Relaxed surfaces of C37W35 (Cm)

Miller indices refer to the conventional cell with roughly a = 15.1 Å, b = 8.7 Å, c = 11.3 Å, beta = 90.0°. A slab's termination, or an adsorbate's site, needn't be the most stable one. Unless it was free, the lattice is the bulk crystal's, which may come from another functional.

A (110) slab (74 C and 70 W atoms), relaxed in r2SCAN with the first 48 atoms held:
144
Lattice="8.7518 0 0 0.0146 11.3397 0 0 0 28.7566" pbc="T T F"
W 4.423 0.008 12.926
W 4.43 2.851 12.928
W 7.347 2.86 12.927
W 1.534 5.682 12.941
W 4.449 5.684 12.936
W 7.371 5.69 12.944
W 1.531 8.512 12.93
W 4.451 8.513 12.935
W 7.379 8.517 12.933
W 1.511 11.317 12.945
W 7.355 11.333 12.925
W 1.52 2.845 12.956
C 5.838 1.443 13.737
C 0.075 9.88 13.7
C 0.009 1.407 13.831
C 2.963 1.412 13.779
C 0.083 4.269 13.79
C 2.987 4.263 13.772
C 5.902 4.263 13.771
C 0.084 7.112 13.787
C 2.998 7.09 13.776
C 5.916 7.091 13.778
C 2.988 9.942 13.776
C 5.904 9.936 13.768
C 7.91 1.001 14.926
W 5.902 2.862 15.447
W 5.909 11.335 15.445
W 2.976 0.017 15.48
W 0.156 2.893 15.497
W 3.02 2.855 15.466
W 0.099 5.713 15.462
W 3.013 5.694 15.458
W 5.93 5.692 15.455
W 3.014 8.521 15.465
W 5.927 8.519 15.465
W 0.103 8.622 15.462
C 7.394 1.409 16.213
C 4.474 1.424 16.29
C 1.561 4.285 16.302
C 4.476 4.264 16.296
C 7.398 4.271 16.294
C 1.555 7.116 16.297
C 4.475 7.099 16.3
C 7.398 7.114 16.293
C 1.643 9.891 16.345
C 4.473 9.944 16.288
C 7.32 9.882 16.327
C 1.643 1.512 16.351
C 2.94 1.484 7.278
W 7.359 5.684 7.941
W 7.387 0.01 7.982
W 4.455 2.782 7.959
W 7.354 2.834 7.987
W 1.496 2.884 7.989
W 1.53 5.665 7.968
W 4.44 5.686 7.987
W 4.449 8.524 7.999
W 7.348 8.533 7.966
W 1.541 8.558 7.971
W 1.574 11.324 7.964
C 0.082 1.43 8.715
C 0.028 4.31 8.736
C 2.996 4.25 8.726
C 5.919 4.283 8.708
C 0.064 7.08 8.711
C 2.99 7.097 8.722
C 5.901 7.099 8.726
C 0.054 9.907 8.707
C 5.985 9.885 8.727
C 2.968 1.441 8.784
C 5.987 1.474 8.763
C 2.928 9.875 8.764
W 0.061 0.006 10.409
W 5.894 0.014 10.378
W 0.06 2.847 10.429
W 2.974 2.847 10.409
W 5.905 2.845 10.423
W 0.07 5.683 10.424
W 2.985 5.675 10.415
W 5.904 5.681 10.419
W 0.067 8.508 10.406
W 2.986 8.509 10.421
W 5.906 8.512 10.416
W 2.977 11.325 10.41
C 4.426 1.409 11.241
C 4.443 9.945 11.243
C 7.357 9.935 11.249
C 1.514 1.413 11.281
C 7.354 1.415 11.265
C 1.527 4.253 11.269
C 4.444 4.268 11.254
C 7.357 4.263 11.268
C 1.529 7.093 11.257
C 4.447 7.086 11.262
C 7.366 7.098 11.259
C 1.526 9.929 11.255
W 1.578 0.018 17.943
W 7.397 11.317 17.946
W 4.475 0.013 17.972
W 4.491 2.848 17.979
W 1.579 2.855 17.991
W 7.409 2.851 17.958
W 1.565 5.694 17.985
W 4.483 5.685 17.984
W 7.396 5.686 17.979
W 1.574 8.524 17.982
W 4.481 8.519 17.985
W 7.389 8.515 17.983
C 0.1 1.406 18.773
C 3.025 1.428 18.813
C 5.959 1.421 18.777
C 0.099 4.267 18.805
C 3.029 4.268 18.81
C 5.948 4.257 18.803
C 0.105 7.088 18.807
C 3.024 7.103 18.809
C 5.939 7.101 18.81
C 0.108 9.949 18.794
C 3.028 9.944 18.811
C 5.944 9.935 18.807
W 0.103 0.01 20.498
W 3.018 0.012 20.521
W 5.94 0.013 20.495
W 0.103 2.843 20.523
W 3.027 2.849 20.528
W 5.944 2.846 20.507
W 0.104 5.683 20.518
W 3.027 5.687 20.528
W 5.942 5.683 20.526
W 0.11 8.523 20.537
W 3.031 8.52 20.524
W 5.943 8.522 20.525
C 1.557 1.432 21.122
C 4.492 1.43 21.124
C 7.4 1.429 21.104
C 1.564 4.262 21.124
C 4.484 4.265 21.131
C 7.4 4.263 21.13
C 1.566 7.1 21.126
C 4.484 7.1 21.136
C 7.403 7.101 21.132
C 1.574 9.934 21.123
C 4.489 9.941 21.129
C 7.406 9.938 21.125

A (110) slab (74 C and 70 W atoms), relaxed in r2SCAN with the first 60 atoms held:
144
Lattice="8.7518 0 0 0.0146 11.3397 0 0 0 29.3322" pbc="T T F"
W 0.006 0.002 12.406
W 0.013 2.846 12.408
W 5.855 2.839 12.437
W 2.931 2.855 12.408
W 0.032 5.678 12.417
W 2.955 5.684 12.425
W 5.869 5.676 12.422
W 0.034 8.508 12.416
W 2.963 8.512 12.414
W 5.866 8.507 12.41
W 2.939 11.327 12.406
W 5.847 11.312 12.425
C 1.422 1.437 13.217
C 1.488 9.93 13.249
C 4.411 9.874 13.18
C 4.345 1.402 13.311
C 7.299 1.406 13.26
C 1.486 4.257 13.252
C 4.418 4.264 13.27
C 7.323 4.257 13.253
C 1.5 7.086 13.258
C 4.42 7.107 13.268
C 7.334 7.084 13.257
C 7.323 9.937 13.257
C 3.493 0.996 14.406
W 7.356 2.849 14.946
W 1.485 2.856 14.927
W 1.514 5.686 14.936
W 4.435 5.707 14.943
W 7.349 5.688 14.938
W 1.51 8.514 14.946
W 7.35 8.515 14.945
W 4.438 8.616 14.943
W 1.493 11.329 14.926
W 7.311 0.011 14.96
W 4.491 2.887 14.977
C 2.978 1.404 15.693
C 0.058 1.418 15.771
C 5.978 1.507 15.832
C 0.06 4.258 15.777
C 2.981 4.265 15.775
C 5.897 4.28 15.783
C 0.059 7.093 15.781
C 2.982 7.108 15.774
C 5.89 7.11 15.777
C 0.056 9.939 15.769
C 2.904 9.876 15.807
C 5.978 9.886 15.825
W 5.898 0.013 17.424
W 2.986 2.843 17.437
W 2.977 11.315 17.426
W 0.056 0.007 17.457
W 0.075 2.84 17.465
W 5.91 2.851 17.466
W 0.069 5.68 17.46
W 2.982 5.68 17.454
W 5.901 5.69 17.461
W 0.066 8.513 17.456
W 2.972 8.51 17.454
W 5.91 8.517 17.455
W 2.935 5.667 7.445
W 5.871 5.666 7.445
W 2.935 8.527 7.446
W 5.877 8.527 7.443
W 2.99 0.004 7.466
W 5.798 0.003 7.464
W 0.022 2.841 7.482
W 2.932 2.819 7.451
W 5.866 2.818 7.45
W 0.027 5.67 7.485
W 0.031 8.505 7.481
C 4.398 1.435 8.228
C 1.56 1.471 8.219
C 7.233 1.47 8.218
C 7.32 4.249 8.22
C 1.481 4.25 8.221
C 4.401 4.271 8.198
C 1.486 7.092 8.216
C 4.405 7.067 8.185
C 7.325 7.092 8.213
C 1.572 9.877 8.213
C 4.409 9.911 8.218
C 7.242 9.875 8.213
W 1.482 0.004 9.859
W 4.394 0 9.908
W 7.296 0.002 9.859
W 1.482 2.838 9.902
W 4.4 2.837 9.908
W 7.31 2.836 9.903
W 1.491 5.673 9.907
W 4.406 5.673 9.9
W 7.316 5.672 9.905
W 1.49 8.505 9.898
W 4.408 8.503 9.888
W 7.323 8.506 9.896
C 0.013 1.397 10.715
C 2.933 1.414 10.749
C 5.862 4.248 10.75
C 0.023 4.266 10.742
C 2.942 4.251 10.75
C 0.03 7.081 10.745
C 2.952 7.092 10.74
C 5.864 7.09 10.738
C 0.028 9.947 10.714
C 2.943 9.927 10.735
C 5.873 9.928 10.733
C 5.851 1.407 10.765
C 7.364 4.292 18.241
C 7.361 9.909 18.238
C 1.524 1.416 18.304
C 4.448 1.408 18.302
C 7.357 1.423 18.313
C 1.538 4.244 18.288
C 4.429 4.254 18.287
C 1.529 7.095 18.29
C 4.434 7.084 18.287
C 7.361 7.098 18.274
C 1.53 9.937 18.29
C 4.432 9.949 18.276
W 7.361 2.953 19.928
W 7.364 11.242 19.915
W 1.52 2.861 20.019
W 4.445 2.86 20.036
W 1.528 5.688 19.993
W 4.437 5.687 19.982
W 7.361 5.699 19.988
W 1.529 8.506 19.987
W 4.44 8.503 19.997
W 7.364 8.499 19.983
W 1.529 11.328 20.013
W 4.457 11.324 20.015
C 2.979 1.426 20.61
C 2.987 4.232 20.586
C 0.069 4.254 20.608
C 5.899 4.252 20.604
C 0.073 7.094 20.601
C 2.986 7.098 20.628
C 5.896 7.094 20.592
C 0.069 9.939 20.603
C 5.906 9.933 20.595
C 2.988 9.958 20.581
C 6.075 1.428 20.967
C 8.644 1.42 20.953
C 7.362 1.423 21.465
